Relaxed surfaces of TlAg3In2S6 (C222)

Miller indices refer to the conventional cell with roughly a = 17.1 Å, b = 5.9 Å, c = 5.9 Å. A slab's termination, or an adsorbate's site, needn't be the most stable one. Unless it was free, the lattice is the bulk crystal's, which may come from another functional.

A (001) slab (6 Ag, 4 In, 12 S and 2 Tl atoms), relaxed in r2SCAN+rVV10 with the first 12 atoms held:
24
Lattice="5.864 0 0 -2.932 8.5349 0 0 0 24.6926" pbc="T T F"
S -1.466 4.267 10.05
S 1.469 1.472 10.128
S 1.463 7.063 10.128
Tl 0 0 11.607
Ag 2.932 2.929 11.607
Ag 0 5.606 11.607
S 4.395 1.472 13.086
S -1.463 7.063 13.086
S 1.466 4.267 13.164
Ag 2.932 0 14.55
In 0 2.827 14.55
In 2.932 5.708 14.55
S 1.466 4.267 7.218
S 5.098 0.727 7.28
S -2.166 7.808 7.28
Ag 2.932 0 8.564
In 0.061 2.81 8.571
In 2.871 5.725 8.571
S 1.096 1.182 16.084
S -1.466 4.267 16.056
S 1.836 7.353 16.084
Ag 2.849 2.598 16.452
Ag 0.083 5.937 16.452
Tl 0 0 18.324

A (100) slab (12 Ag, 8 In, 24 S and 4 Tl atoms), relaxed in r2SCAN+rVV10:
48
Lattice="5.8857 0 0 0 11.728 0 0 0 31.4699" pbc="T T F"
Tl 1.641 1.108 6.818
S 4.383 6.983 8.341
Ag 2.83 8.804 8.496
S 1.283 10.644 8.628
S 2.117 3.551 8.766
S 3.634 2.081 8.853
Ag 5.759 8.667 9.622
In 3.17 5.668 9.961
In 2.685 0.112 10.263
Ag 0.274 3.131 10.416
S 1.571 7.237 11.17
S 4.284 10.215 11.283
S 4.414 4.357 11.651
S 1.357 1.374 11.887
In 2.915 8.677 12.713
Ag 0.206 5.94 12.787
In 2.939 2.898 13.032
Ag 5.595 11.418 13.014
S 4.414 7.294 14.149
S 1.491 10.085 14.208
S 1.506 4.437 14.337
S 4.363 1.4 14.385
Tl 0 2.929 15.735
Ag 2.943 6.015 15.735
Tl 0 8.669 15.735
Ag 2.943 11.476 15.735
S 1.522 1.4 17.085
S 4.38 4.437 17.133
S 1.471 7.294 17.321
S 4.395 10.085 17.262
In 2.946 2.898 18.438
Ag 0.291 11.418 18.456
Ag 5.679 5.94 18.682
In 2.971 8.677 18.757
S 4.528 1.374 19.583
S 1.471 4.357 19.819
S 1.601 10.215 20.187
S 4.315 7.237 20.3
Ag 5.612 3.131 21.054
In 3.201 0.112 21.207
In 2.716 5.668 21.509
Ag 0.127 8.667 21.848
S 2.252 2.081 22.617
S 3.769 3.551 22.704
S 4.603 10.644 22.842
Ag 3.055 8.804 22.974
S 1.502 6.983 23.129
Tl 4.245 1.108 24.652

A (011) slab (15 Ag, 10 In, 30 S and 5 Tl atoms), relaxed in r2SCAN+rVV10:
60
Lattice="8.3083 0 0 0 17.0699 0 0 0 22.8296" pbc="T T F"
S 1.971 4.373 6.762
S 6.319 9.987 6.771
S 2.084 15.711 6.807
S 2.119 10.012 7.328
S 6.314 15.565 7.349
S 6.271 4.267 7.393
Tl 4.106 16.69 7.723
Ag 3.97 5.274 7.797
In 8.224 10.965 7.779
Ag 4.404 11.052 7.83
Ag 0.162 16.758 7.842
In 0.111 5.345 7.862
Ag 2.077 3.228 8.981
Ag 6.247 8.903 9.027
Ag 2.081 14.523 8.997
S 0.074 12.884 9.299
S 0.029 1.63 9.385
S 4.055 1.556 9.366
In 6.171 2.847 9.401
S 4.323 7.157 9.383
S 8.286 7.241 9.404
Tl 2.206 8.546 9.396
S 4.158 12.95 9.422
In 6.293 14.219 9.416
S 6.223 10.046 11.326
S 2.087 15.622 11.347
Ag 4.185 0.011 11.415
Tl 0.031 0.079 11.415
S 2.182 4.273 11.363
Ag 0.031 5.642 11.415
In 4.185 5.738 11.415
Ag 0.031 11.463 11.415
In 4.185 11.469 11.415
S 6.188 4.273 11.466
S 2.146 10.046 11.504
S 6.283 15.622 11.483
S 0.032 1.63 13.444
In 2.198 2.847 13.428
S 0.084 7.241 13.425
S 4.047 7.157 13.447
Tl 6.164 8.546 13.433
S 4.211 12.95 13.408
In 2.076 14.219 13.413
S 4.315 1.556 13.464
S 8.295 12.884 13.53
Ag 6.292 3.228 13.849
Ag 2.123 8.903 13.802
Ag 6.289 14.523 13.832
Ag 4.399 5.274 15.032
In 8.259 5.345 14.967
Ag 3.965 11.052 14.999
Ag 8.207 16.758 14.988
In 0.146 10.965 15.051
Tl 4.264 16.69 15.107
S 2.098 4.267 15.437
S 6.251 10.012 15.501
S 2.055 15.565 15.481
S 6.285 15.711 16.023
S 6.398 4.373 16.068
S 2.05 9.987 16.058
